Relaxed structures from a DFT study of AlMe2(OiPr) adsorbed on bare amorphous InGaZnO4

They can include metastable forms and reference structures, such as a clean host or a free molecule. Learned potentials proposed many of the starting structures, and made any amorphous part.

A slab (AlC5Ga12H19In12O52Zn12), relaxed in r2SCAN+rVV10 with the first 49 atoms held:
113
Lattice="10.829 0 0 0.3179 10.7511 0 0 0 35" pbc="T T F"
H 6.159 1.301 5.038
H 9.985 6.903 5
O 6.706 1.677 5.732
H 1.831 8.44 5.737
O 10.09 6.826 5.95
O 8.868 9.608 6.05
H 6.772 5.285 6.134
O 2.513 8.651 6.381
H 3.297 10.146 6.561
Zn 3.717 7.121 6.902
Zn 6.086 3.032 7.03
O 6.423 4.947 6.963
O 2.601 5.678 7.016
In 7.698 0.346 7.124
Zn 0.766 6.134 7.088
Ga 9.493 8.29 7.071
O 3.888 10.652 7.162
O 5.386 7.717 7.442
O 4.489 2.702 8.114
O 0.259 7.92 8.051
O 1.716 3.176 8.243
Zn 1.709 9.127 8.236
Ga 4.83 9.322 8.173
O 7.258 2.042 8.269
In 2.622 1.39 8.402
H 9.552 5.044 8.396
O 10.501 5.272 8.447
O 6.345 10.305 8.376
O 8.415 7.617 8.45
In 3.377 4.463 8.578
In 6.727 6.307 8.645
O 9.246 10.389 8.787
O 0.994 0.127 8.881
O 3.435 8.629 9.243
In 5.629 1.426 9.6
O 8.09 4.944 9.619
O 4.987 5.459 9.582
Ga 10.218 0.599 9.681
O 9.913 2.411 9.734
Zn 8.079 2.971 9.749
In 10.23 7.105 9.838
In 7.68 9.351 9.783
In 0.573 3.853 9.89
O 3.678 0.929 10.12
O 2.184 5.177 10.183
Zn 4.381 7.154 10.381
O 6.287 7.765 10.385
O 6.467 2.804 10.964
Zn 2.419 8.977 10.968
O 6.557 0.065 10.999
O 0.604 8.427 10.978
O 10.43 5.528 11.192
O 8.823 8.3 11.204
Zn 5.688 4.55 11.285
O 1.501 2.458 11.414
Ga 8.702 4.98 11.421
O 9.988 0.293 11.517
Ga 2.935 1.27 11.807
O 3.239 7.313 11.92
Ga 7.116 7.484 12.091
Ga 10.218 9.272 12.09
In 2.376 5.39 12.228
O 7.154 5.642 12.158
O 9.041 3.414 12.322
O 2.896 10.252 12.291
In 10.659 1.998 12.643
O 4.268 4.569 12.605
In 6.452 1.203 12.659
O 4.385 1.688 12.887
O 5.794 8.347 13.257
Zn 3.89 8.488 13.356
O 8.331 7.769 13.558
Ga 4.723 3.285 13.849
O 1.241 4.715 13.828
O 6.566 2.911 13.937
O 10.693 9.595 13.859
O 1.424 1.503 13.989
Zn 1.889 10.402 13.999
Ga 8.313 3.37 14.055
O 7.55 10.658 14.163
O 9.413 1.926 14.39
Ga 7.085 8.945 14.418
O 2.543 8.745 14.695
Zn 0.816 8.118 14.848
Zn 9.067 0.113 14.879
O 8.883 4.942 14.878
Ga 8.683 6.795 15.057
In 1.993 3.067 15.217
Ga 10.798 5.027 15.19
O 3.938 3.34 15.44
O 10.493 6.839 15.496
O 7.582 8.004 15.981
H 0.556 0.629 16.252
O 0.525 3.819 16.367
O 9.404 10.069 16.671
H 9.44 2.057 16.926
H 5.939 0.043 17.042
H 1.209 9.84 17.099
C 0.482 0.097 17.21
Al 8.089 8.997 17.435
C 9.861 0.068 17.649
C 9.289 1.46 17.831
C 6.518 10.098 17.849
H 1.097 0.636 17.933
H 5.636 9.476 18.035
H 8.226 1.413 18.067
H 9.908 7.404 18.354
H 9.805 1.979 18.641
H 10.11 10.262 18.592
C 8.941 7.777 18.71
H 6.653 10.714 18.745
H 8.311 6.899 18.888
H 9.119 8.222 19.694

A slab (AlC5Ga12H19In12O52Zn12), relaxed in r2SCAN+rVV10 with the first 49 atoms held:
113
Lattice="10.829 0 0 0.3179 10.7511 0 0 0 35" pbc="T T F"
H 6.159 1.301 5.038
H 9.985 6.903 5
O 6.706 1.677 5.732
H 1.831 8.44 5.737
O 10.09 6.826 5.95
O 8.868 9.608 6.05
H 6.772 5.285 6.134
O 2.513 8.651 6.381
H 3.297 10.146 6.561
Zn 3.717 7.121 6.902
Zn 6.086 3.032 7.03
O 6.423 4.947 6.963
O 2.601 5.678 7.016
In 7.698 0.346 7.124
Zn 0.766 6.134 7.088
Ga 9.493 8.29 7.071
O 3.888 10.652 7.162
O 5.386 7.717 7.442
O 4.489 2.702 8.114
O 0.259 7.92 8.051
O 1.716 3.176 8.243
Zn 1.709 9.127 8.236
Ga 4.83 9.322 8.173
O 7.258 2.042 8.269
In 2.622 1.39 8.402
H 9.552 5.044 8.396
O 10.501 5.272 8.447
O 6.345 10.305 8.376
O 8.415 7.617 8.45
In 3.377 4.463 8.578
In 6.727 6.307 8.645
O 9.246 10.389 8.787
O 0.994 0.127 8.881
O 3.435 8.629 9.243
In 5.629 1.426 9.6
O 8.09 4.944 9.619
O 4.987 5.459 9.582
Ga 10.218 0.599 9.681
O 9.913 2.411 9.734
Zn 8.079 2.971 9.749
In 10.23 7.105 9.838
In 7.68 9.351 9.783
In 0.573 3.853 9.89
O 3.678 0.929 10.12
O 2.184 5.177 10.183
Zn 4.381 7.154 10.381
O 6.287 7.765 10.385
O 6.467 2.804 10.964
Zn 2.419 8.977 10.968
O 6.548 0.068 10.972
O 0.598 8.438 10.966
O 10.431 5.528 11.195
O 8.819 8.293 11.22
Zn 5.71 4.567 11.288
O 1.519 2.474 11.426
Ga 8.697 4.997 11.423
O 9.993 0.304 11.527
Ga 2.939 1.262 11.802
O 3.216 7.302 11.91
Ga 7.109 7.54 12.14
Ga 10.207 9.275 12.075
In 2.377 5.371 12.224
O 7.167 5.68 12.173
O 9.026 3.402 12.293
O 2.877 10.255 12.292
In 6.45 1.19 12.637
In 10.676 2.029 12.636
O 4.277 4.57 12.601
O 4.382 1.677 12.889
O 5.753 8.372 13.245
Zn 3.876 8.462 13.351
O 8.261 7.867 13.638
Ga 4.719 3.28 13.837
O 1.227 4.686 13.812
O 10.721 9.573 13.847
O 6.558 2.891 13.943
O 1.406 1.486 14.015
Ga 8.303 3.356 14.028
Zn 1.894 10.392 14.008
O 7.616 10.592 14.003
O 9.437 1.948 14.399
Zn 9.085 0.1 14.63
Ga 6.898 8.97 14.571
O 2.527 8.716 14.682
O 8.892 4.911 14.832
Zn 0.832 8.032 14.784
Ga 8.625 6.748 15.023
In 1.972 3.06 15.224
Ga 10.783 5.016 15.179
H 4.759 0.475 15.275
O 3.924 3.32 15.427
O 10.46 6.829 15.454
O 7.435 7.646 16.054
H 9.574 9.435 16.187
O 6.077 9.677 16.186
C 5.016 0.166 16.297
H 6.732 1.474 16.338
O 0.547 3.86 16.389
H 3.486 9.84 16.592
H 8.474 0.264 16.703
C 5.856 1.246 16.945
H 5.268 2.16 17.029
C 9.037 9.98 16.988
H 3.135 0.791 17.13
C 4.061 10.634 17.071
Al 7.338 8.923 17.308
H 9.768 10.07 17.796
H 6.176 0.936 17.945
H 4.299 10.329 18.093
H 5.809 7.949 19.108
C 6.748 8.508 19.112
H 7.481 7.901 19.651
H 6.588 9.408 19.714

A slab (AlC5Ga12H19In12O52Zn12), relaxed in r2SCAN+rVV10 with the first 49 atoms held:
113
Lattice="10.829 0 0 0.3179 10.7511 0 0 0 35" pbc="T T F"
H 6.159 1.301 5.038
H 9.985 6.903 5
O 6.706 1.677 5.732
H 1.831 8.44 5.737
O 10.09 6.826 5.95
O 8.868 9.608 6.05
H 6.772 5.285 6.134
O 2.513 8.651 6.381
H 3.297 10.146 6.561
Zn 3.717 7.121 6.902
Zn 6.086 3.032 7.03
O 6.423 4.947 6.963
O 2.601 5.678 7.016
In 7.698 0.346 7.124
Zn 0.766 6.134 7.088
Ga 9.493 8.29 7.071
O 3.888 10.652 7.162
O 5.386 7.717 7.442
O 4.489 2.702 8.114
O 0.259 7.92 8.051
O 1.716 3.176 8.243
Zn 1.709 9.127 8.236
Ga 4.83 9.322 8.173
O 7.258 2.042 8.269
In 2.622 1.39 8.402
H 9.552 5.044 8.396
O 10.501 5.272 8.447
O 6.345 10.305 8.376
O 8.415 7.617 8.45
In 3.377 4.463 8.578
In 6.727 6.307 8.645
O 9.246 10.389 8.787
O 0.994 0.127 8.881
O 3.435 8.629 9.243
In 5.629 1.426 9.6
O 8.09 4.944 9.619
O 4.987 5.459 9.582
Ga 10.218 0.599 9.681
O 9.913 2.411 9.734
Zn 8.079 2.971 9.749
In 10.23 7.105 9.838
In 7.68 9.351 9.783
In 0.573 3.853 9.89
O 3.678 0.929 10.12
O 2.184 5.177 10.183
Zn 4.381 7.154 10.381
O 6.287 7.765 10.385
O 6.467 2.804 10.964
Zn 2.419 8.977 10.968
O 6.551 0.058 11.016
O 0.608 8.41 11.001
Zn 5.715 4.555 11.248
O 10.447 5.543 11.202
O 8.823 8.294 11.188
O 1.514 2.459 11.384
Ga 8.702 5.034 11.404
O 9.998 0.266 11.517
Ga 2.925 1.257 11.809
O 3.232 7.299 11.921
Ga 7.122 7.516 12.124
Ga 10.203 9.243 12.098
O 9.029 3.435 12.225
In 2.368 5.373 12.23
O 7.152 5.663 12.16
O 2.916 10.233 12.293
O 4.269 4.575 12.536
In 10.655 2.022 12.573
In 6.386 1.114 12.719
O 4.341 1.686 12.934
O 5.815 8.389 13.267
Zn 3.916 8.466 13.349
O 8.379 7.78 13.56
Ga 4.726 3.337 13.804
O 1.248 4.594 13.829
O 1.384 1.448 13.924
O 6.537 2.866 13.925
Ga 8.265 3.375 13.928
O 10.67 9.558 13.886
Zn 1.866 10.353 13.981
O 9.365 1.939 14.247
O 7.514 10.602 14.273
Ga 7.086 8.849 14.553
Zn 9.06 0.115 14.73
O 2.509 8.683 14.652
O 8.858 4.896 14.802
Zn 0.81 7.999 14.792
Ga 10.742 4.929 15.06
Ga 8.63 6.76 15.093
In 2.077 2.872 15.233
O 3.938 3.537 15.381
O 10.497 6.728 15.469
O 7.473 7.816 16.012
H 10.492 0.497 16.079
H 4.211 0.919 16.124
O 0.355 3.639 16.254
H 3.476 10.241 16.36
H 8.85 1.197 16.623
C 3.747 0.259 16.866
C 9.831 0.803 16.909
O 1.825 1.695 17.055
H 4.866 10.511 17.417
Al 0.187 2.343 17.504
H 10.044 10.738 17.623
C 2.884 1.079 17.809
H 4.144 2.818 17.819
H 2.407 0.407 18.534
C 3.68 2.142 18.541
H 4.464 1.683 19.147
H 3.031 2.72 19.202
C 10.779 2.988 19.328
H 9.748 3.303 19.516
H 0.591 3.845 19.549
H 0.177 2.213 20.067

A slab (AlC5Ga12H19In12O52Zn12), relaxed in r2SCAN+rVV10 with the first 49 atoms held:
113
Lattice="10.829 0 0 0.3179 10.7511 0 0 0 35" pbc="T T F"
H 6.159 1.301 5.038
H 9.985 6.903 5
O 6.706 1.677 5.732
H 1.831 8.44 5.737
O 10.09 6.826 5.95
O 8.868 9.608 6.05
H 6.772 5.285 6.134
O 2.513 8.651 6.381
H 3.297 10.146 6.561
Zn 3.717 7.121 6.902
Zn 6.086 3.032 7.03
O 6.423 4.947 6.963
O 2.601 5.678 7.016
In 7.698 0.346 7.124
Zn 0.766 6.134 7.088
Ga 9.493 8.29 7.071
O 3.888 10.652 7.162
O 5.386 7.717 7.442
O 4.489 2.702 8.114
O 0.259 7.92 8.051
O 1.716 3.176 8.243
Zn 1.709 9.127 8.236
Ga 4.83 9.322 8.173
O 7.258 2.042 8.269
In 2.622 1.39 8.402
H 9.552 5.044 8.396
O 10.501 5.272 8.447
O 6.345 10.305 8.376
O 8.415 7.617 8.45
In 3.377 4.463 8.578
In 6.727 6.307 8.645
O 9.246 10.389 8.787
O 0.994 0.127 8.881
O 3.435 8.629 9.243
In 5.629 1.426 9.6
O 8.09 4.944 9.619
O 4.987 5.459 9.582
Ga 10.218 0.599 9.681
O 9.913 2.411 9.734
Zn 8.079 2.971 9.749
In 10.23 7.105 9.838
In 7.68 9.351 9.783
In 0.573 3.853 9.89
O 3.678 0.929 10.12
O 2.184 5.177 10.183
Zn 4.381 7.154 10.381
O 6.287 7.765 10.385
O 6.467 2.804 10.964
Zn 2.419 8.977 10.968
O 6.553 0.059 11.012
O 0.609 8.399 11.028
O 10.439 5.536 11.202
O 8.829 8.298 11.177
Zn 5.712 4.553 11.261
O 1.514 2.444 11.363
Ga 8.694 5.031 11.402
O 9.995 0.26 11.517
Ga 2.928 1.249 11.813
O 3.26 7.307 11.936
Ga 7.132 7.526 12.116
Ga 10.197 9.24 12.128
O 9.001 3.414 12.206
In 2.4 5.385 12.22
O 7.149 5.672 12.162
O 2.941 10.219 12.291
In 10.651 2.019 12.551
O 4.282 4.562 12.572
In 6.418 1.112 12.716
O 4.361 1.666 12.926
O 5.86 8.439 13.267
Zn 3.949 8.5 13.351
O 8.421 7.793 13.529
Ga 4.723 3.298 13.825
O 1.268 4.572 13.781
O 1.416 1.435 13.874
O 6.54 2.856 13.942
Ga 8.262 3.375 13.923
O 10.692 9.582 13.906
Zn 1.852 10.333 13.957
O 9.449 2.026 14.29
O 7.636 10.643 14.258
Ga 7.168 8.903 14.521
O 2.55 8.7 14.673
O 8.847 4.918 14.756
Zn 0.84 8.028 14.824
Zn 9.165 0.222 14.873
Ga 10.732 4.925 14.963
Ga 8.653 6.771 15.059
In 2.04 2.863 15.188
O 3.913 3.438 15.407
O 10.527 6.707 15.411
O 7.535 7.861 15.986
O 0.319 3.602 16.141
H 2.163 0.508 16.599
H 9.82 8.794 16.595
O 9.858 0.714 16.68
H 0.655 9.223 17.14
Al 10.834 2.187 17.2
C 1.885 1.347 17.25
H 7.861 10.21 17.28
C 10.424 9.184 17.418
H 2.803 1.896 17.494
C 9.923 10.562 17.785
C 8.448 10.581 18.125
H 1.64 0.852 18.204
H 10.312 8.48 18.245
H 7.809 0.843 18.367
H 10.173 0.175 18.649
H 9.165 3.38 18.71
C 10.129 2.888 18.884
H 8.239 9.931 18.977
H 10.799 3.662 19.271
H 9.971 2.171 19.693
